Relaxed point defects in TlNCa3 (Pm-3m)

Each is one defect in a periodic cell, named by the atoms that it adds and removes. Nearby atoms may have rearranged, and its site needn't be the most stable one. Unless it was free, the lattice is the bulk crystal's, which may come from another functional.

One N vacancy (Ca30N9Tl10), relaxed in r2SCAN+rVV10:
49
Lattice="-4.895 0 -9.7901 0 -9.7901 -9.7901 -9.7901 0 4.895" pbc="T T T"
Tl -4.846 -9.753 -14.731
Ca -7.343 -7.343 -14.685
Tl -14.641 -9.754 -14.632
Tl -9.848 -9.746 -14.635
Ca -9.586 -7.341 -12.229
N -7.319 -7.337 -12.241
Ca -4.898 -7.345 -12.209
N -2.44 -7.344 -12.22
Ca -7.293 -4.877 -12.229
Tl -9.834 -9.746 -9.839
Ca -7.31 -7.344 -9.779
Ca -2.48 -7.341 -9.802
Tl -14.627 -4.939 -9.84
Tl -9.834 -4.931 -9.843
Tl -4.899 -4.884 -9.79
Ca -7.343 -2.448 -9.79
Ca -12.247 -7.344 -9.591
N -7.35 -7.342 -7.361
Ca -4.892 -7.34 -7.371
Ca -0.204 -7.344 -7.351
Ca -7.362 -4.875 -7.378
Ca -7.392 -0.018 -7.351
Ca -9.79 -7.343 -7.343
N -2.471 -7.348 -7.339
Ca -12.239 -4.876 -7.317
Ca -2.49 -4.89 -7.339
Ca -9.801 -2.454 -7.344
Ca -4.931 -2.482 -7.334
N -2.456 -2.479 -7.333
N -12.238 -2.448 -7.343
N -7.363 -2.448 -7.342
Ca -7.333 -7.341 -5.094
Ca -12.242 -2.481 -4.908
Ca -2.438 -2.49 -4.872
Ca -7.352 -2.405 -4.918
Tl -9.746 -4.939 -4.846
Tl -4.944 -4.932 -4.849
Ca -7.325 -4.683 -2.456
N -7.334 -2.416 -2.457
Ca -4.859 -2.413 -2.456
Ca -7.3 -0.005 -2.451
Ca -9.79 -2.448 -2.448
N -2.427 -2.447 -2.448
Ca -12.255 -0.212 -2.439
Ca -2.428 -0.02 -2.412
Ca -7.338 -2.414 0.013
Tl -4.891 -0.011 -0.001
Ca -9.779 -2.441 2.449
Ca -7.341 -0.019 2.422
